Relaxed structures: amorphous Ge32Se43S25

A learned potential made each cell by melting and quenching, and DFT then relaxed it at 0 K.

A cell of the glass, with its volume free (32 Ge, 25 S and 43 Se atoms), relaxed in r2SCAN+rVV10:
100
Lattice="14.3477 0 0 0 14.3477 0 0 0 14.3477" pbc="T T T"
S 11.742 6.588 0.24
Ge 8.029 1.379 0.315
Se 5.89 8.303 0.489
S 11.918 10.396 0.523
Ge 8.181 7.837 0.749
Se 12.098 13.966 0.825
Se 7.9 13.439 0.929
Ge 1.91 7.225 1.035
Se 2.788 2.825 1.222
Ge 4.651 1.206 1.27
Ge 6.676 4.648 1.287
Ge 13.963 10.038 1.353
S 8.596 5.761 1.474
Ge 11.149 1.626 1.686
S 0.43 5.719 1.693
S 0.723 11.919 1.86
Se 9.254 9.39 2.167
Se 5.731 11.268 2.202
Se 7.26 2.568 2.273
Se 12.123 3.688 2.273
Ge 5.063 7.448 2.539
Ge 13.425 13.201 2.649
S 5.025 5.224 2.672
S 2.937 8.096 2.831
Se 3.484 14.308 3.075
S 0.078 0.774 3.2
Se 13.719 8.613 3.206
Ge 7.353 9.998 3.42
Se 10.307 0.684 3.679
Ge 5.253 12.985 3.821
S 12.144 12.042 4.11
Se 6.286 8.145 4.427
S 7.122 14.127 4.448
Ge 11.997 3.735 4.648
S 11.357 5.878 4.938
Ge 13.236 10.219 4.872
Se 10.01 2.488 5.141
Se 8.524 10.988 5.181
Ge 0.02 1.202 5.394
S 14.005 3.417 5.601
Se 4.509 11.667 5.633
Se 6.724 5.143 5.789
S 2.132 0.776 6.024
Se 0.539 6.916 5.999
S 6.056 3.085 6.246
Se 0.772 10.94 6.164
Se 11.608 9.196 6.29
Ge 12.56 7.016 6.45
Ge 6.693 11.684 6.526
Se 7.13 14.046 6.648
Se 12.803 14.213 6.577
Se 3.627 8.435 6.98
Ge 1.285 8.811 7.248
Se 11.861 1.501 7.91
Se 2.491 3.954 7.972
Ge 7.697 5.331 7.952
Ge 2.33 1.575 8.1
Ge 4.8 3.365 8.101
S 9.469 3.952 8.195
Se 6.836 10.185 8.351
S 12.483 6.263 8.547
Se 8.778 7.367 8.558
Se 4.537 1.122 8.842
Ge 4.554 9.673 8.777
Se 11.917 11.802 8.769
Ge 10.41 5.755 9.15
Ge 0.093 11.403 9.099
S 3.583 11.65 9.165
Se 0.459 8.931 9.393
Se 5.94 4.892 9.501
Se 1.036 0.315 9.659
Ge 13.352 1.507 9.762
S 13.87 3.661 9.883
Se 4.851 8.412 10.791
Ge 11.994 12.803 10.862
Ge 4.255 11.728 11.306
Se 10.571 5.111 11.43
S 12.143 8.562 11.442
Se 12.057 0.718 11.576
Se 6.619 11.989 11.593
Se 2.858 3.399 11.701
Ge 0.562 3.976 11.829
Se 13.975 11.692 11.852
S 10.417 11.854 12.139
S 3.201 13.509 12.126
S 0.219 6.164 12.203
Se 3.5 9.679 12.227
Ge 10.876 7.139 12.604
Ge 12.077 10.441 12.653
S 6.746 1.241 12.822
Se 8.855 8.335 12.878
Se 5.962 4.434 13.4
Ge 6.37 13.461 13.44
Se 13.656 3.145 13.672
Ge 3.597 4.193 13.841
S 3.291 6.435 13.852
Ge 13.629 5.485 14.101
Se 0.9 8.953 14.072
S 10.015 2.217 14.154
Se 4.029 13.199 14.166

A cell of the glass, with its volume free (32 Ge, 25 S and 43 Se atoms), relaxed in r2SCAN+rVV10:
100
Lattice="14.3707 0 0 0 14.3707 0 0 0 14.3707" pbc="T T T"
S 8.828 1.308 0.03
Se 12.339 3.913 0.024
S 5.778 7.22 0.62
Se 6.534 10.927 0.771
S 14.365 0.884 1.022
Ge 7.388 8.718 1.017
Ge 2.003 1.901 1.152
Se 3.699 0.291 1.254
Se 1.02 12.337 1.42
Ge 8.316 2.302 1.968
Se 6.187 3.303 2.013
Ge 11.708 3.194 2.177
Ge 10.295 8.25 2.183
Se 10.985 10.604 2.386
Se 9.612 4.219 2.554
S 11.435 0.983 2.711
Se 2.475 3.517 2.837
Se 11.892 6.792 2.764
Se 1.144 10.447 2.77
Ge 5.008 1.446 2.868
Se 8.091 8.287 3.209
S 6.304 14.021 3.278
Se 8.385 0.383 3.529
S 13.215 3.632 3.778
S 3.511 2.258 4.325
Se 13.897 11.335 4.293
S 0.48 0.561 4.425
Ge 12.829 1.519 4.392
Ge 10.493 10.85 4.647
Se 0.395 7.412 4.809
S 8.411 11.413 5.24
S 11.44 12.695 5.542
Ge 13.644 9.284 5.741
Ge 0.644 13.127 5.732
Ge 8.558 1.877 5.797
S 4.809 5.048 5.944
S 3.942 8.574 5.981
Se 11.198 5.236 6.099
Se 11.33 9.085 6.098
Se 2.952 13.003 6.149
Se 6.11 1.607 6.183
Se 7.56 7.69 6.272
S 11.857 1.364 6.392
Ge 1.912 7.865 6.627
Ge 5.341 7.042 6.782
Ge 9.52 12.628 6.807
Ge 12.304 3.409 7.148
Se 0.295 3.648 7.162
Ge 5.901 3.629 7.312
S 8.81 0.174 7.481
Se 0.756 9.732 7.535
S 8.022 4.23 7.765
Se 14.179 13.098 7.939
S 2.312 6.377 8.232
Ge 7.82 6.413 8.235
Ge 11.263 5.849 8.394
Ge 2.157 12.903 8.422
S 13.153 7.065 8.6
Se 9.272 11.049 8.555
Ge 0.324 5.462 8.682
Se 5.677 6.857 9.149
Se 4.714 3.252 9.333
Se 11.446 3.676 9.337
Se 9.668 7.209 9.456
Se 3.323 11.1 9.467
Se 6.235 13.751 9.751
Se 2.531 0.18 10.082
Se 12.831 10.202 10.164
Ge 10.83 11.476 10.257
S 11.312 13.653 10.349
Ge 6.11 1.68 10.471
Se 8.409 2.247 10.742
Ge 4.22 12.952 10.685
Se 0.516 4.669 10.909
S 1.076 8.365 11.225
Se 13.284 1.698 11.609
Se 5.856 9.273 11.648
S 7.405 5.931 11.898
Ge 14.219 6.671 12.021
Ge 12.81 13.806 12.019
Se 11.875 6.935 12.147
Se 9.848 10.409 12.144
Ge 11.964 9.335 12.194
Se 0.477 12.586 12.152
S 3.808 6.165 12.299
Se 5.402 2.042 12.727
Ge 5.726 7.15 12.78
S 4.408 12.652 12.899
Ge 7.695 2.637 12.957
Ge 2.347 7.718 12.982
Ge 4.948 10.532 13.415
S 1.783 3.095 13.641
Se 8.302 4.871 13.607
Ge 14.03 2.357 13.751
S 11.943 13.183 13.986
S 0.772 6.557 14.064
Ge 13.747 11.829 14.097
Se 13.166 9.558 14.242
Se 9.411 8.092 14.311
Se 2.922 9.584 14.296

A cell of the glass, with its volume free (32 Ge, 25 S and 43 Se atoms), relaxed in r2SCAN+rVV10:
100
Lattice="14.6285 0 0 0 14.6285 0 0 0 14.6285" pbc="T T T"
Se 1.367 6.405 0.302
Ge 5.638 5.643 0.394
S 4.376 11.119 0.352
Ge 12.718 3.515 0.628
Se 4.06 3.872 0.637
Se 3.743 14.534 0.567
S 9.95 14.261 0.716
Ge 7.739 14.391 0.657
Se 7.021 1.982 1.127
Ge 5.266 9.262 1.13
S 7.49 9.178 1.298
Ge 12.041 10.991 1.296
Ge 12.499 6.957 1.411
Se 13.05 13.083 1.397
Se 0.144 2.875 1.704
Se 13.796 9.189 1.661
Se 10.649 3.178 1.771
Ge 4.76 12.793 1.819
Se 10.194 6.987 1.891
Ge 0.745 5.096 2.207
S 1.287 11.021 2.18
Se 6.804 5.597 2.49
Se 7.009 13.119 2.501
Se 10.297 10.88 2.893
S 13.502 5.899 3.13
Ge 6.931 7.909 3.056
Ge 14.609 12.398 3.139
Se 3.491 1.718 3.299
Se 4.725 8.742 3.38
Ge 10.309 8.621 3.585
Se 2.416 5.406 3.859
Se 3.826 12.452 3.989
Ge 13.687 9.356 4.158
Se 0.392 14.485 4.199
Ge 2.739 14.487 4.56
S 1.09 8.578 4.682
S 13.379 11.437 4.774
Ge 2.863 3.355 4.907
Se 8.365 8.265 4.909
S 11.978 8.208 5.036
Se 4.928 3.926 5.939
Se 10.84 0.039 6.107
Se 10.578 4.933 6.152
Se 1.193 2.785 6.485
Se 12.409 3.58 6.726
Ge 0.831 8.002 6.82
Se 7.047 14.049 6.922
Se 3.454 14.391 6.856
Se 9.504 11.177 7.104
S 13.796 6.539 7.184
S 7.337 5.379 7.354
Ge 9.308 13.504 7.5
Ge 11.208 1.765 7.675
Se 2.538 6.636 7.795
S 5.21 10.619 7.799
Ge 2.833 1.809 7.919
Ge 9.268 4.528 8.065
Se 0.641 10.027 8.058
Se 4.558 3.391 8.195
S 8.249 8.729 8.531
S 9.258 2.384 8.581
Se 12.788 12.315 8.629
S 11.898 8.688 8.736
Ge 0.504 6.015 8.9
Ge 11.047 10.731 8.852
S 6.241 14.142 8.952
Ge 7.629 6.69 9.141
S 12.624 1.21 9.328
Ge 6.277 9.39 9.349
Ge 5.203 12.174 9.415
Se 14.518 3.873 9.614
Ge 13.859 9.114 9.743
S 9.473 13.989 9.674
S 9.361 5.621 10.039
S 3.163 12.911 10.001
Ge 11.692 13.92 9.95
S 2.432 1.415 10.107
Se 5.573 7.257 10.139
S 0.029 7.272 10.685
Ge 1.733 3.362 11
Se 9.957 10.706 10.965
Se 6.187 10.897 11.16
Se 3.155 5.204 11.544
Se 14.005 10.402 11.739
Se 5.258 1.979 12.155
Ge 11.858 11.302 12.192
Se 3.247 13.029 12.196
Se 12.129 13.67 12.26
Se 9.2 2.228 12.589
S 1.157 2.853 13.116
Ge 4.946 14.458 13.103
Se 7.082 13.439 13.227
S 7.059 4.994 13.405
Ge 7.088 2.755 13.519
Ge 2.407 4.62 13.741
S 12.512 1.834 13.785
Se 12.574 5.585 14.079
Se 4.757 7.642 14.075
S 10.989 10.423 14.069
Ge 10.413 1.695 14.56

A cell of the glass, with its volume free (32 Ge, 25 S and 43 Se atoms), relaxed in r2SCAN+rVV10:
100
Lattice="14.4299 0 0 0 14.4299 0 0 0 14.4299" pbc="T T T"
S 4.023 7.462 0.035
Se 13.674 5.667 0.466
Ge 0.145 1.708 0.785
Se 8.213 12.511 0.797
Se 3.487 14.358 0.916
Ge 5.805 8.051 1.293
S 0.043 13.93 1.34
Se 7.255 1.906 1.407
S 10.731 0.726 1.57
S 7.172 6.348 1.822
Ge 2.28 3.567 1.942
Ge 8.64 0.089 2.017
Se 3.629 12.252 1.967
Ge 5.113 1.162 2.184
Se 14.277 8.959 2.204
Se 2.274 5.944 2.271
Se 10.694 7.314 2.3
Se 11.503 11.567 2.293
Ge 13.032 6.966 2.374
S 0.295 2.803 2.72
S 4.283 3.166 2.806
S 4.988 9.237 3.013
Ge 11.12 13.739 3.262
Ge 13.011 10.359 3.644
Ge 0.224 13.796 3.614
Se 8.562 10.137 4.027
Ge 7.185 6.584 4.054
Ge 3.616 13.242 4.121
S 9.057 13.835 4.137
Se 5.671 14.419 4.132
S 13.446 5.865 4.287
S 2.043 0.406 4.376
Ge 1.247 5.993 4.407
Ge 10.163 8.392 4.354
Ge 6.612 8.841 4.517
Se 0.414 11.6 4.499
Se 12.721 0.281 4.716
S 5.707 5.357 5.095
Se 2.119 8.018 5.323
S 12.005 9.247 5.342
Se 9.181 6.48 5.429
S 2.027 4.199 5.502
S 3.46 11.763 5.8
S 6.724 12.093 6.437
S 5.889 8.806 6.605
Se 13.115 3.038 6.955
Ge 6.241 6.541 7.059
Se 10.297 11.934 7.193
S 4.504 0.52 7.329
Ge 0.76 4.125 7.341
Ge 4.79 12.734 7.315
Ge 1.925 7.379 7.578
Ge 11.671 13.926 7.597
Se 0.707 14.092 7.675
S 8.289 0.639 7.882
S 0.078 6.176 7.919
Ge 8.258 12.838 7.857
Se 6.342 3.502 8.021
Se 3.827 5.962 8.145
Se 13.498 12.509 8.263
Ge 6.236 1.21 8.564
Se 2.086 2.906 8.892
Se 1.766 9.315 8.883
Se 12.813 2.6 9.229
Ge 0.391 1.283 9.365
Se 4.062 11.848 9.379
Se 7.785 6.574 9.519
Se 7.874 11.915 10
Ge 6.87 4.478 10.111
S 13.151 8.194 10.474
Ge 3.969 6.323 10.55
Ge 5.788 12.835 10.653
Se 11.025 0.324 10.791
Se 5.766 0.777 10.832
Ge 0.923 8.18 10.829
Se 4.921 8.471 10.775
Se 10.752 10.812 10.904
Se 8.463 3.186 11.299
Se 1.756 5.986 11.285
Se 0.619 0.202 11.472
S 5.071 4.626 11.47
S 11.698 5.319 11.574
Se 8.283 7.039 11.821
Ge 12.463 9.609 12.069
Ge 10.521 12.813 12.14
Ge 9.537 5.093 12.19
Ge 12.847 0.444 12.351
Se 14.289 10.912 12.917
Se 5.582 12.259 12.943
Se 1.263 8.989 12.992
S 3.733 11.038 12.997
Ge 4.807 9.036 13.082
Se 8.464 13.579 13.156
Ge 11.753 6.194 13.639
Se 12.804 2.375 13.745
Se 12.304 12.975 13.682
Se 11.269 8.531 13.799
S 6.768 9.332 14.149
Se 2.108 2.669 14.18
S 9.933 5.079 14.387

A cell of the glass, with its volume free (32 Ge, 25 S and 43 Se atoms), relaxed in r2SCAN+rVV10:
100
Lattice="14.3521 0 0 0 14.3521 0 0 0 14.3521" pbc="T T T"
Se 7.671 2.134 0.058
S 11.689 6.88 0.178
Ge 4.557 11.737 0.235
Ge 9.222 0.377 0.331
S 14.307 9.236 0.46
S 4.295 13.965 0.466
Ge 2.222 0.484 0.722
S 0.461 13.482 0.692
Se 11.436 1.131 0.825
S 0.712 5.605 0.778
Se 9.745 9.991 1.104
S 8.216 6.44 1.205
Ge 13.627 7.282 1.242
Ge 1.969 9.569 1.374
Ge 10.08 7.654 1.56
Se 4.17 4.45 1.816
Se 3.482 7.855 2.066
Ge 2.309 5.825 2.333
Se 5.461 10.817 2.263
S 12.881 3.906 2.38
Se 8.928 13.479 2.586
Se 2.019 1.269 2.944
Se 12.597 12.368 2.874
Ge 11.23 14.295 2.852
S 6.031 1.738 3.117
S 9.324 3.452 3.112
Se 1.62 11.174 3.079
Ge 9.43 11.018 3.228
Ge 3.953 2.589 3.282
Ge 8.64 5.593 3.251
S 13.567 7.516 3.432
Se 10.353 7.135 3.832
Ge 11.393 3.292 3.933
Ge 13.661 5.311 3.949
Ge 3.81 11.175 3.958
Se 1.592 5.046 4.476
Se 11.339 11.391 4.616
S 11.533 1.168 4.686
Se 6.787 5.558 4.778
Se 7.661 10.469 4.755
S 3.755 13.243 4.854
S 4.056 9.386 5.249
Ge 6.193 2.078 5.326
Se 3.937 2.793 5.658
Se 12.276 4.597 5.731
Se 7.543 3.865 6.184
Se 7.13 0.124 6.309
Se 0.595 7.9 6.375
Se 8.965 10.914 6.674
Ge 5.033 13.41 6.678
Se 10.255 7.288 6.984
Ge 2.732 6.815 7.249
Ge 3.533 10.315 7.243
Se 1.528 11.579 7.306
Se 12.267 10.319 7.6
S 5.444 11.463 7.608
Ge 0.209 9.641 7.837
Ge 8.73 8.861 7.929
Se 6.43 8.249 8.007
Se 3.893 0.504 8.196
S 10.501 3.555 8.349
Se 1.181 5.703 8.831
Ge 10.291 5.773 8.782
Se 3.437 8.667 8.882
Se 12.482 12.241 8.922
Se 12.478 3.033 9.161
Se 4.941 4.72 9.2
Se 8.121 5.721 9.671
Se 7.154 13.032 10.005
Ge 2.727 4.546 10.11
S 8.991 9.39 10.093
Ge 4.948 13.98 10.134
Se 1.911 2.251 10.196
S 11.871 6.457 10.159
Se 0.206 9.087 10.169
Ge 6.725 9.06 10.23
S 8.252 2.022 10.438
Ge 13.428 11.046 10.752
Se 3.765 12.024 10.85
Ge 12.162 4.434 11.066
Ge 5.965 11.263 11.179
Ge 8.45 4.061 11.309
Ge 5.303 5.651 11.355
S 0.655 12.419 11.556
Se 4.984 1.268 11.821
S 5.819 7.805 11.839
Se 13.076 1.158 12.123
Ge 0.674 2.481 12.189
S 3.232 5.402 12.151
Ge 7.321 1.082 12.256
Se 14.142 4.703 12.303
S 12.087 10.431 12.434
Se 10.428 4.003 12.64
S 6.723 4.503 12.689
Se 8.854 13.623 12.651
Ge 13.819 13.483 13.051
S 6.421 11.275 13.406
Se 11.782 12.345 13.5
Se 2.758 10.544 13.718
S 2.058 2.422 13.945

A cell of the glass, with its volume free (32 Ge, 25 S and 43 Se atoms), relaxed in r2SCAN+rVV10:
100
Lattice="14.4229 0 0 0 14.4229 0 0 0 14.4229" pbc="T T T"
S 12.233 5.739 0.031
Se 10.573 12.413 0.002
Se 9.187 8.126 0.201
S 12.862 9.465 0.182
Se 5.517 6.503 0.386
Se 7.381 0.299 0.837
Ge 4.683 4.399 0.846
S 1.855 8.199 1.099
Ge 10.499 6.472 1.286
S 5.069 11.715 1.526
S 2.567 4.578 1.675
Ge 9.154 13.367 1.662
Se 0.362 12.956 1.82
S 3.683 0.757 2.14
Se 8.718 5.119 2.087
Se 11.15 2.177 2.187
Ge 12.742 9.31 2.401
Se 5.76 3.66 2.829
Ge 1.765 0.027 3.022
S 11.603 11.179 2.958
Se 10.709 0.083 3.094
S 0.193 1.641 3.197
Se 11.561 7.409 3.197
Se 8.469 11.629 3.17
Ge 6.188 12.157 3.399
Ge 9.681 3.487 3.534
Ge 3.709 4.55 3.59
Ge 13.592 11.936 3.641
Se 0.157 9.757 3.838
S 8.169 2.039 4.306
Se 0.042 5.104 4.342
Se 3.864 6.808 4.37
S 5.875 14.116 4.482
Ge 0.928 2.962 4.803
Se 4.957 10.785 4.895
S 3.116 2.977 5.036
Se 13.044 13.528 5.346
Se 2.143 13.743 5.291
Se 10.218 4.424 5.687
Ge 4.385 12.963 5.666
Se 6.287 4.653 6.119
Ge 8.2 3.255 6.173
S 11.168 10.144 6.304
S 2.296 8.942 6.445
Ge 0.211 5.735 6.616
Ge 3.379 7.016 6.68
S 0.213 2.157 6.832
Ge 11.856 12.2 6.932
Se 13.312 7.61 6.989
Se 13.284 3.814 7.409
Se 0.652 11.609 7.4
S 2.13 5.428 7.664
Se 9.775 13.083 7.769
Se 3.989 1.986 7.908
Se 8.131 1.815 8.027
Se 4.731 12.603 7.986
Ge 6.527 5.7 8.211
S 8.574 6.589 8.245
Se 5.031 7.527 8.289
S 10.956 9.54 8.258
Ge 1.382 9.585 8.392
Se 13.316 12.232 8.8
Ge 6.053 2.373 9.04
Ge 9.606 11.151 9.134
Se 14.136 8.078 9.204
Ge 4.017 0.069 9.281
Se 7.458 10.179 9.251
Se 11.684 1.716 9.381
S 3.048 10.058 9.775
Ge 13.246 3.388 9.895
Ge 8.324 8.047 9.926
S 6.117 4.383 9.985
Se 2.046 13.579 10.296
Se 12.289 5.411 10.636
Se 5.782 0.745 10.748
Se 0.961 2.869 10.656
S 10.257 7.971 11.065
S 10.574 11.394 11.15
Se 9.196 0.403 11.627
Ge 0.788 0.678 11.636
Ge 11.511 0.901 11.586
S 6.981 7.339 11.583
Ge 2.391 9.611 11.841
Se 0.742 7.87 11.993
Se 13.235 13.738 11.986
Ge 9.248 12.605 12.489
Ge 8.93 6.97 12.584
Ge 11.372 4.609 12.721
S 9.162 4.739 12.67
Se 7.117 11.587 12.716
Se 4.379 9.049 12.867
S 1.241 11.104 13.069
Se 12.21 2.469 13.221
S 4.27 13.632 13.215
Se 4.831 2.789 13.532
Ge 3.246 7.027 13.785
Se 1.195 1.155 13.937
Ge 0.581 9.162 14.066
Ge 3.498 0.986 14.342
Ge 6.057 12.946 14.379
